Relaxed structures from a DFT study of an interstitial O2 molecule in amorphous InGaZnO4

They can include metastable forms and reference structures, such as a clean host or a free molecule. Learned potentials proposed many of the starting structures, and made any amorphous part.

A periodic cell (Ga24In24O98Zn24, charge -2), relaxed in HSE06:
170
Lattice="12.9229 0 0 0 12.9229 0 0 0 12.9229" pbc="T T T"
O 5.8 0.737 0.099
Ga 11.241 1.961 0.071
O 8.502 8.372 0.081
O 9.689 2.894 0.182
Ga 7.031 5.085 0.261
Ga 12.835 10.734 0.264
O 8.893 5.483 0.548
In 3.821 0.433 0.685
O 1.572 4.013 0.662
O 11.355 9.816 0.712
O 10.957 0.171 0.921
Ga 9.648 7.12 0.945
O 6.32 10.524 0.88
Ga 3.34 4.252 1.198
O 8.12 0.096 1.278
O 4.743 8.185 1.301
O 3.503 11.209 1.254
In 6.859 8.558 1.401
O 0.464 11.751 1.606
Ga 0.143 0.656 1.663
O 12.115 2.345 1.694
O 6.963 3.819 1.695
Ga 1.7 6.948 1.79
O 2.053 0.896 1.911
Zn 6.624 1.158 1.854
In 9.191 3.916 1.955
In 12.815 4.348 1.952
O 3.168 5.896 2.199
Ga 9.638 12.893 2.236
Ga 5.287 11.104 2.253
O 7.121 6.799 2.455
O 10.352 7.677 2.513
O 5.03 12.904 2.525
O 2.102 8.562 2.571
Zn 10.857 9.607 2.598
Zn 2.192 11.731 2.572
O 3.675 3.346 2.771
O 0.343 6.256 2.823
O 10.966 4.491 2.946
Ga 3.923 8.465 2.881
O 10 11.344 3.113
O 9.595 1.471 3.359
O 7.19 9.318 3.401
O 12.649 0.666 3.541
O 4.322 10.141 3.523
In 2.147 2.181 3.629
Ga 6.755 3.746 3.587
O 6.517 1.89 3.707
O 6.877 10.731 3.67
O 0.518 3.391 3.85
Zn 3.878 5.065 3.818
Zn 11.077 6.328 3.779
In 11.454 2.366 3.855
O 8.51 4.227 3.918
Ga 6.361 6.764 4.089
Zn 1.226 9.383 4.132
O 12.227 9.867 4.07
O 5.72 5.009 4.34
O 4.614 7.514 4.294
O 1.651 11.305 4.321
Zn 5.034 0.698 4.359
Zn 8.671 11.121 4.481
Zn 8.166 1.335 4.747
In 12.525 11.937 4.684
O 3.214 1.034 4.848
Zn 1.01 6.311 4.76
Zn 5.452 10.274 5.064
O 2.799 5.516 5.39
O 10.39 7.339 5.38
O 12.369 5.594 5.542
O 1.618 8.038 5.5
Zn 11.22 9.274 5.598
Zn 9.329 3.922 5.653
O 7.134 7.314 5.657
O 9.344 9.816 5.692
O 4.955 12.147 5.718
O 8.046 12.554 5.738
Zn 3.465 7.4 5.839
Ga 8.758 8.094 5.834
O 11.095 2.904 5.851
Zn 12.916 3.808 5.943
O 7.853 2.729 6.038
In 2.75 12.258 5.993
O 11.058 12.13 6.126
O 1.758 3.018 6.437
O 0.735 12.819 6.484
Ga 2.906 4.38 6.83
Zn 11.088 6.17 6.851
O 5.924 9.836 6.877
O 2.555 10.405 6.906
Zn 6.462 12.026 6.914
Zn 1.19 9.076 7.149
O 12.265 9.668 7.234
O 4.551 3.723 7.32
O 9.745 4.788 7.445
In 9.391 12.36 7.356
Ga 7.723 2.212 7.743
O 4.142 7.756 7.654
O 8.696 8.078 7.702
Zn 4.148 9.879 7.719
In 1.034 1.592 7.816
In 6.541 8.016 7.763
In 12.33 11.74 7.8
O 2.974 0.613 7.902
O 6.298 1.043 7.943
O 9.325 1.402 8.143
In 10.849 2.789 8.249
O 12.77 3.499 8.152
O 2.318 5.403 8.277
In 4.468 1.952 8.358
O 11.417 7.206 8.399
O 6.817 6.114 8.534
O 12.088 0.884 8.616
Zn 5.769 4.554 8.643
In 10.371 9.031 8.562
O 7.616 11.829 8.575
Ga 8.489 5.263 8.738
O 10.386 11.141 8.749
O 7.556 3.611 8.919
Ga 2.975 7.031 8.89
O 1.46 8.107 8.954
Zn 0.799 4.654 9.27
O 4.208 10.889 9.353
O 0.882 11.719 9.453
Ga 12.734 7.529 9.594
Ga 6.532 0.008 9.719
In 2.938 12.527 9.81
O 6.299 8.659 9.86
O 4.692 3.552 10.036
O 4.804 0.775 10.096
O 1.582 1.471 10.098
Zn 8.387 10.834 10.096
O 10.333 3.668 10.182
O 8.961 6.033 10.344
O 9.095 9.024 10.295
O 11.943 9.012 10.353
O 12.812 5.941 10.512
O 3.759 6.534 10.477
Ga 5.324 10.062 10.546
Zn 0.482 10.221 10.528
In 12.679 0.424 10.565
O 7.427 1.232 10.755
O 1.871 4.306 10.967
Ga 3.692 4.75 10.959
In 7.699 7.552 11.002
O 6.534 11.417 10.953
In 8.778 2.694 11.152
O 10.647 1.081 11.333
In 10.716 5.396 11.384
In 5.632 2.239 11.59
O 12.069 11.613 11.677
O 4.127 9.317 11.753
O 7.059 3.762 11.873
In 10.348 9.203 11.946
O 9.131 11.203 11.928
O 2.944 12.288 11.876
In 1.773 2.435 11.994
Ga 0.826 5.431 12.174
Ga 10.423 12.376 12.197
O 1.293 9.916 12.284
O 6.379 6.682 12.401
O 10.82 7.192 12.414
O 0.132 1.32 12.52
In 4.233 7.24 12.477
Ga 3.002 10.549 12.533
O 3.681 2.398 12.718
O 4.242 5.051 12.7
O 12.162 4.672 12.775
Zn 7.211 11.962 12.806
O 1.771 6.844 12.874
